Relaxed structures: R-3m LiPb(11-20) on P63/mmc SrIn2P2(0001)

4 cells of LiPb(11-20) on 5 of SrIn2P2(0001), with [1-10-1] along [1-100]; the film is strained by +3.0% and +1.0% in the plane and −1.9% along its normal. The learned potential PET-MAD placed the film on the substrate, for up to three pairs of terminations. DFT then relaxed up to 6 Å on each side of the interface, with the rest of the substrate held and the rest of the film rigid, and the same atoms of each slab alone.

The interface (30 In, 20 Li, 30 P, 20 Pb and 15 Sr atoms), relaxed in r2SCAN+rVV10:
115
Lattice="0 7.1145 0 -10.269 -3.5573 0 0 0 50.4" pbc="T T F"
In -8.216 -2.37 6.934
In -6.162 1.188 6.934
In -2.054 1.188 6.934
In -4.108 4.745 6.934
In 0 4.745 6.934
P -6.161 -1.183 8.146
P -8.215 2.374 8.146
P -4.108 2.375 8.146
P 0 2.374 8.146
P -2.054 5.932 8.146
Sr -8.215 0.002 10.073
Sr -4.107 0.002 10.073
Sr 0 0.002 10.073
Sr -6.161 3.559 10.073
Sr -2.054 3.559 10.073
P -8.215 -2.372 12.056
P -6.161 1.186 12.056
P -2.054 1.186 12.056
P -4.108 4.743 12.056
P 0 4.743 12.056
In -6.161 -1.186 13.19
In -8.215 2.371 13.19
In -4.108 2.372 13.19
In 0 2.372 13.19
In -2.054 5.929 13.19
In -6.161 -1.186 15.969
In -8.215 2.371 15.969
In -4.108 2.372 15.969
In 0 2.372 15.969
In -2.054 5.929 15.969
P -8.215 -2.372 17.104
P -6.161 1.186 17.104
P -2.054 1.186 17.104
P -4.108 4.743 17.104
P 0 4.743 17.104
Sr -8.215 0 19.05
Sr -4.108 0 19.05
Sr 0 0 19.05
Sr -6.161 3.557 19.05
Sr -2.054 3.557 19.05
P -6.161 -1.186 20.996
P -8.215 2.371 20.996
P -4.108 2.372 20.996
P 0 2.372 20.996
P -2.054 5.929 20.996
In -8.215 -2.372 22.131
In -6.161 1.186 22.131
In -2.054 1.186 22.131
In -4.108 4.743 22.131
In 0 4.743 22.131
In -8.215 -2.372 24.909
In -6.161 1.186 24.909
In -2.054 1.186 24.909
In -4.108 4.743 24.909
In 0 4.743 24.909
P -6.161 -1.186 26.044
P -8.215 2.371 26.044
P -4.108 2.372 26.044
P 0 2.372 26.044
P -2.054 5.929 26.044
Sr -8.218 0.007 28.007
Sr -4.116 0.005 27.977
Sr -6.156 3.553 27.971
Sr -2.043 3.566 27.985
Sr -0.002 7.107 27.975
P -8.216 -2.373 29.844
P -2.03 1.2 29.864
P -4.131 4.757 29.9
P -6.137 1.179 30.006
P -0.015 4.723 30.048
In -8.205 2.419 31.023
In -4.04 2.408 31.049
In -2.115 5.986 31.04
In -6.207 -1.233 31.141
In -10.24 -1.273 31.19
Li -0.297 4.472 33.175
Li -5.617 0.851 33.338
Pb -8.038 -1.06 33.718
Li -5.356 4.486 33.699
Li -0.389 1.01 33.816
Pb -2.98 2.519 33.804
Pb -2.873 -0.815 33.857
Pb -8.055 2.805 33.905
Li -8.015 0.919 36.146
Pb -5.42 2.575 36.104
Li -3.004 4.446 36.147
Pb -0.367 6.087 36.06
Pb -5.584 -0.867 36.244
Li -8.079 -2.688 36.272
Li -2.78 0.884 36.255
Pb -0.275 2.769 36.281
Pb -8.078 -0.869 38.653
Pb -2.943 -0.869 38.653
Li -5.51 0.909 38.653
Li -0.376 0.909 38.653
Pb -8.078 2.688 38.653
Pb -2.943 2.688 38.653
Li -5.51 4.467 38.653
Li -0.376 4.467 38.653
Li -8.079 -2.645 41.054
Pb -5.516 -0.869 41.143
Li -8.079 0.912 41.054
Li -2.944 0.912 41.054
Pb -5.516 2.689 41.143
Pb -0.381 2.689 41.143
Li -2.944 4.469 41.054
Pb -0.381 6.246 41.143
Pb -8.084 -0.865 43.552
Pb -2.949 -0.865 43.552
Li -5.512 0.913 43.554
Li -0.378 0.913 43.554
Pb -8.084 2.692 43.552
Pb -2.949 2.692 43.552
Li -5.512 4.47 43.554
Li -0.378 4.47 43.554

The strained slab of R-3m LiPb(11-20) alone (20 Li and 20 Pb atoms), relaxed in r2SCAN+rVV10:
40
Lattice="0 7.1145 0 -10.269 -3.5573 0 0 0 23.04" pbc="T T F"
Pb -8.147 -0.685 6.621
Pb -2.986 -0.696 6.636
Li -0.3 0.877 6.642
Pb -8.149 2.449 6.622
Pb -2.987 2.451 6.641
Li -5.602 4.439 6.552
Li -0.608 4.438 6.565
Li -5.581 0.881 6.704
Li -7.79 -2.682 9.011
Pb -5.209 -0.986 9.049
Li -2.585 4.441 9.035
Pb -5.195 2.742 9.055
Pb -0.084 2.663 9.059
Pb -0.079 6.202 9.054
Li -7.63 0.883 9.169
Li -2.579 0.874 9.176
Pb -8.046 -0.897 11.544
Pb -2.911 -0.897 11.544
Li -5.478 0.882 11.544
Li -0.344 0.882 11.544
Pb -8.046 2.66 11.544
Pb -2.911 2.66 11.544
Li -5.478 4.439 11.544
Li -0.344 4.439 11.544
Li -8.046 -2.673 13.945
Li -8.046 0.884 13.945
Li -2.912 0.884 13.945
Li -2.912 4.441 13.945
Pb -5.484 -0.896 14.034
Pb -5.484 2.661 14.034
Pb -0.349 2.661 14.034
Pb -0.349 6.218 14.034
Pb -8.052 -0.893 16.444
Pb -2.917 -0.893 16.444
Li -5.48 0.885 16.445
Li -0.346 0.885 16.445
Pb -8.052 2.664 16.444
Pb -2.917 2.664 16.444
Li -5.48 4.442 16.445
Li -0.346 4.442 16.445
